Relaxed structures: P63/mmc Be(0001) on I41/amd YSi2(103)

26 cells of Be(0001) on 3 of YSi2(103), with [17-80] along [3-1-1]; the film is strained by −0.6% and −2.6% in the plane and +0.1% along its normal. The learned potential PET-MAD placed the film on the substrate, for up to three pairs of terminations. DFT then relaxed up to 6 Å on each side of the interface, with the rest of the substrate held and the rest of the film rigid, and the same atoms of each slab alone.

The interface (Be156Si48Y24), relaxed in r2SCAN+rVV10:
228
Lattice="1.9764 9.4018 0 -11.8582 0 0 0 0 35.84" pbc="T T F"
Si -7.912 4.581 6.94
Si -3.96 4.581 6.94
Si -0.007 4.581 6.94
Si -7.906 8.677 7.502
Si -3.953 8.677 7.502
Si 0 8.677 7.502
Y -9.886 2.514 7.785
Y -5.933 2.514 7.785
Y -1.98 2.514 7.785
Si -7.904 0.244 8.336
Si -3.951 0.244 8.336
Si 0.002 0.244 8.336
Y -9.888 6.438 8.399
Y -5.935 6.438 8.399
Y -1.983 6.438 8.399
Si -7.908 4.231 9.199
Si -3.955 4.231 9.199
Si -0.003 4.231 9.199
Si -7.911 1.964 9.964
Si -3.958 1.964 9.964
Si -0.006 1.964 9.964
Si -7.908 5.987 10.732
Si -3.955 5.987 10.732
Si -0.003 5.987 10.732
Y -7.908 9.13 10.713
Y -3.955 9.13 10.713
Y -0.003 9.13 10.713
Y -9.884 3.791 11.511
Y -5.931 3.791 11.511
Y -1.978 3.791 11.511
Si -9.884 6.949 11.475
Si -5.931 6.949 11.475
Si -1.979 6.949 11.475
Si -7.905 1.563 12.232
Si -3.953 1.563 12.232
Si 0 1.563 12.232
Si -9.882 8.747 12.976
Si -5.929 8.747 12.976
Si -1.976 8.747 12.976
Si -7.903 3.397 13.723
Si -3.964 3.402 13.726
Si -0.02 3.396 13.733
Y -7.905 6.537 13.723
Y -3.952 6.539 13.738
Y 0 6.526 13.741
Y -9.891 1.213 14.431
Y -5.917 1.197 14.418
Y -1.98 1.196 14.429
Si -9.882 4.31 14.533
Si -5.928 4.337 14.54
Si -1.988 4.317 14.564
Si -9.897 8.419 15.283
Si -1.982 8.378 15.272
Si -5.953 8.495 15.284
Si -9.827 6.179 15.979
Si -5.893 6.248 15.962
Si -1.97 6.158 16.051
Si -3.926 0.758 16.759
Si 0.032 0.764 16.815
Y -7.883 3.847 16.764
Y -3.983 3.824 16.802
Y 0.011 3.81 16.793
Si -7.846 0.836 16.852
Y -3.967 8.026 17.443
Y 0.026 7.784 17.495
Y -7.897 7.967 17.521
Si -1.96 1.508 17.881
Si -9.862 1.74 17.862
Si -5.816 1.791 17.875
Si -9.825 5.477 18.145
Si -2.119 5.437 18.228
Si -6.004 5.684 18.16
Be -10.718 2.982 19.849
Be -5.692 7.305 19.849
Be -8.105 0.027 19.916
Be -2.196 0.109 19.895
Be -10.249 0.77 19.921
Be -4.36 0.765 19.944
Be -8.566 2.248 19.892
Be -2.669 2.267 19.946
Be -4.781 2.927 19.909
Be -6.89 3.7 19.904
Be -0.984 3.75 19.924
Be 0.661 5.217 19.895
Be -7.445 5.916 19.877
Be -6.474 1.479 20.016
Be -0.533 1.568 19.953
Be -9.016 4.404 19.97
Be -3.102 4.402 19.99
Be -3.513 6.57 19.965
Be -9.512 6.719 19.957
Be -1.888 8.078 19.98
Be -9.945 8.807 19.98
Be -5.159 5.083 20.066
Be -1.35 5.975 20.132
Be -4.012 8.703 20.109
Be 0.254 7.425 20.176
Be -7.825 8.076 20.175
Be -8.983 1.01 21.739
Be -9.451 3.195 21.736
Be -7.761 4.651 21.741
Be -6.864 0.288 21.805
Be -0.948 0.324 21.768
Be -3.07 1.043 21.765
Be -5.19 1.747 21.779
Be -11.12 1.769 21.753
Be -7.329 2.482 21.774
Be -1.389 2.499 21.759
Be -3.526 3.204 21.788
Be -5.656 3.9 21.767
Be 0.299 3.938 21.752
Be -1.829 4.664 21.805
Be -9.884 5.386 21.777
Be -3.947 5.378 21.779
Be -6.106 6.091 21.775
Be -0.128 6.129 21.828
Be -8.219 6.823 21.817
Be -2.306 6.861 21.805
Be -4.44 7.521 21.832
Be 1.517 7.581 21.83
Be -6.543 8.256 21.82
Be -8.692 9.003 21.842
Be -2.768 8.998 21.831
Be -0.646 8.294 21.861
Be -8.126 0.092 23.592
Be -2.189 0.11 23.585
Be -10.245 0.826 23.576
Be -4.322 0.821 23.588
Be -6.452 1.537 23.582
Be -0.515 1.549 23.578
Be -8.578 2.262 23.573
Be -2.644 2.269 23.575
Be -10.701 2.99 23.566
Be -4.778 2.984 23.582
Be -6.91 3.705 23.578
Be -0.968 3.712 23.578
Be -9.029 4.427 23.575
Be -3.102 4.429 23.59
Be -5.23 5.149 23.582
Be 0.701 5.153 23.571
Be -7.365 5.872 23.57
Be -1.428 5.886 23.596
Be -9.495 6.61 23.584
Be -3.563 6.598 23.596
Be -5.698 7.322 23.581
Be 0.243 7.338 23.633
Be -7.819 8.053 23.628
Be -1.895 8.055 23.604
Be -9.95 8.784 23.607
Be -4.022 8.771 23.617
Be -6.857 0.316 25.393
Be -0.928 0.316 25.393
Be -8.986 1.04 25.393
Be -3.057 1.04 25.393
Be -11.114 1.763 25.393
Be -5.185 1.763 25.393
Be -7.313 2.486 25.393
Be -1.384 2.486 25.393
Be -9.442 3.209 25.393
Be -3.513 3.209 25.393
Be -5.641 3.933 25.393
Be 0.288 3.933 25.393
Be -7.769 4.656 25.393
Be -1.84 4.656 25.393
Be -9.898 5.379 25.393
Be -3.969 5.379 25.393
Be -6.097 6.102 25.393
Be -0.168 6.102 25.393
Be -8.226 6.825 25.393
Be -2.296 6.825 25.393
Be -4.425 7.549 25.393
Be 1.504 7.549 25.393
Be -6.553 8.272 25.393
Be -0.624 8.272 25.393
Be -8.682 8.995 25.393
Be -2.753 8.995 25.393
Be -8.123 0.095 27.178
Be -2.194 0.095 27.178
Be -10.251 0.818 27.178
Be -4.322 0.818 27.178
Be -6.45 1.542 27.178
Be -0.521 1.542 27.178
Be -8.579 2.265 27.178
Be -2.65 2.265 27.178
Be -10.707 2.988 27.178
Be -4.778 2.988 27.178
Be -6.906 3.711 27.178
Be -0.977 3.711 27.178
Be -9.035 4.434 27.178
Be -3.106 4.434 27.178
Be -5.234 5.158 27.178
Be 0.695 5.158 27.178
Be -7.363 5.881 27.178
Be -1.434 5.881 27.178
Be -9.491 6.604 27.178
Be -3.562 6.604 27.178
Be -5.69 7.327 27.178
Be 0.239 7.327 27.178
Be -7.819 8.051 27.178
Be -1.89 8.051 27.178
Be -9.947 8.774 27.178
Be -4.018 8.774 27.178
Be -6.859 0.319 29.015
Be -0.93 0.319 29.015
Be -8.987 1.042 29.015
Be -3.058 1.042 29.015
Be -11.116 1.765 29.015
Be -5.186 1.765 29.015
Be -7.315 2.488 29.015
Be -1.386 2.488 29.015
Be -9.443 3.212 29.015
Be -3.514 3.212 29.015
Be -5.643 3.935 29.015
Be 0.286 3.935 29.015
Be -7.771 4.658 29.015
Be -1.842 4.658 29.015
Be -9.899 5.381 29.015
Be -3.97 5.381 29.015
Be -6.099 6.104 29.015
Be -0.17 6.104 29.015
Be -8.227 6.828 29.015
Be -2.298 6.828 29.015
Be -4.426 7.551 29.015
Be 1.503 7.551 29.015
Be -6.555 8.274 29.015
Be -0.626 8.274 29.015
Be -8.683 8.997 29.015
Be -2.754 8.997 29.015

The strained slab of P63/mmc Be(0001) alone (Be156), relaxed in r2SCAN+rVV10:
156
Lattice="1.9764 9.4018 0 -11.8582 0 0 0 0 22.4" pbc="T T F"
Be -8.122 0.101 6.624
Be -2.193 0.101 6.624
Be -10.25 0.824 6.624
Be -4.321 0.824 6.624
Be -6.45 1.547 6.624
Be -0.52 1.547 6.624
Be -8.578 2.27 6.624
Be -2.649 2.27 6.624
Be -10.706 2.994 6.624
Be -4.777 2.994 6.624
Be -6.906 3.717 6.624
Be -0.977 3.717 6.624
Be -9.034 4.44 6.624
Be -3.105 4.44 6.624
Be -5.233 5.163 6.624
Be 0.696 5.163 6.624
Be -7.362 5.886 6.624
Be -1.433 5.886 6.624
Be -9.49 6.61 6.624
Be -3.561 6.61 6.624
Be -5.689 7.333 6.624
Be 0.24 7.333 6.624
Be -7.818 8.056 6.624
Be -1.889 8.056 6.624
Be -9.946 8.779 6.624
Be -4.017 8.779 6.624
Be -6.86 0.315 8.474
Be -0.931 0.315 8.474
Be -8.989 1.038 8.474
Be -3.06 1.038 8.474
Be -11.117 1.761 8.474
Be -5.188 1.761 8.474
Be -7.316 2.484 8.474
Be -1.387 2.484 8.474
Be -9.445 3.208 8.474
Be -3.516 3.208 8.474
Be -5.644 3.931 8.474
Be 0.285 3.931 8.474
Be -7.772 4.654 8.474
Be -1.843 4.654 8.474
Be -9.901 5.377 8.474
Be -3.972 5.377 8.474
Be -6.1 6.1 8.474
Be -0.171 6.1 8.474
Be -8.229 6.824 8.474
Be -2.3 6.824 8.474
Be -4.428 7.547 8.474
Be 1.501 7.547 8.474
Be -6.556 8.27 8.474
Be -0.627 8.27 8.474
Be -8.685 8.993 8.474
Be -2.756 8.993 8.474
Be -8.121 0.102 10.283
Be -2.192 0.102 10.283
Be -10.25 0.825 10.283
Be -4.321 0.825 10.283
Be -6.449 1.548 10.283
Be -0.52 1.548 10.283
Be -8.577 2.272 10.283
Be -2.648 2.272 10.283
Be -10.706 2.995 10.283
Be -4.777 2.995 10.283
Be -6.905 3.718 10.283
Be -0.976 3.718 10.283
Be -9.033 4.441 10.283
Be -3.104 4.441 10.283
Be -5.233 5.165 10.283
Be 0.696 5.165 10.283
Be -7.361 5.888 10.283
Be -1.432 5.888 10.283
Be -9.489 6.611 10.283
Be -3.56 6.611 10.283
Be -5.689 7.334 10.283
Be 0.24 7.334 10.283
Be -7.817 8.057 10.283
Be -1.888 8.057 10.283
Be -9.946 8.781 10.283
Be -4.016 8.781 10.283
Be -6.86 0.317 12.087
Be -0.931 0.317 12.087
Be -8.988 1.04 12.087
Be -3.059 1.04 12.087
Be -11.117 1.763 12.087
Be -5.188 1.763 12.087
Be -7.316 2.486 12.087
Be -1.387 2.486 12.087
Be -9.444 3.209 12.087
Be -3.515 3.209 12.087
Be -5.644 3.933 12.087
Be 0.285 3.933 12.087
Be -7.772 4.656 12.087
Be -1.843 4.656 12.087
Be -9.9 5.379 12.087
Be -3.971 5.379 12.087
Be -6.1 6.102 12.087
Be -0.171 6.102 12.087
Be -8.228 6.826 12.087
Be -2.299 6.826 12.087
Be -4.427 7.549 12.087
Be 1.502 7.549 12.087
Be -6.556 8.272 12.087
Be -0.627 8.272 12.087
Be -8.684 8.995 12.087
Be -2.755 8.995 12.087
Be -8.125 0.095 13.873
Be -2.196 0.095 13.873
Be -10.254 0.819 13.873
Be -4.325 0.819 13.873
Be -6.453 1.542 13.873
Be -0.524 1.542 13.873
Be -8.581 2.265 13.873
Be -2.652 2.265 13.873
Be -10.71 2.988 13.873
Be -4.781 2.988 13.873
Be -6.909 3.711 13.873
Be -0.98 3.711 13.873
Be -9.037 4.435 13.873
Be -3.108 4.435 13.873
Be -5.237 5.158 13.873
Be 0.692 5.158 13.873
Be -7.365 5.881 13.873
Be -1.436 5.881 13.873
Be -9.494 6.604 13.873
Be -3.564 6.604 13.873
Be -5.693 7.327 13.873
Be 0.236 7.327 13.873
Be -7.821 8.051 13.873
Be -1.892 8.051 13.873
Be -9.95 8.774 13.873
Be -4.021 8.774 13.873
Be -6.861 0.319 15.71
Be -0.932 0.319 15.71
Be -8.99 1.042 15.71
Be -3.061 1.042 15.71
Be -11.118 1.765 15.71
Be -5.189 1.765 15.71
Be -7.317 2.489 15.71
Be -1.389 2.489 15.71
Be -9.446 3.212 15.71
Be -3.517 3.212 15.71
Be -5.645 3.935 15.71
Be 0.284 3.935 15.71
Be -7.774 4.658 15.71
Be -1.845 4.658 15.71
Be -9.902 5.381 15.71
Be -3.973 5.381 15.71
Be -6.101 6.105 15.71
Be -0.172 6.105 15.71
Be -8.23 6.828 15.71
Be -2.301 6.828 15.71
Be -4.429 7.551 15.71
Be 1.5 7.551 15.71
Be -6.557 8.274 15.71
Be -0.628 8.274 15.71
Be -8.686 8.998 15.71
Be -2.757 8.998 15.71
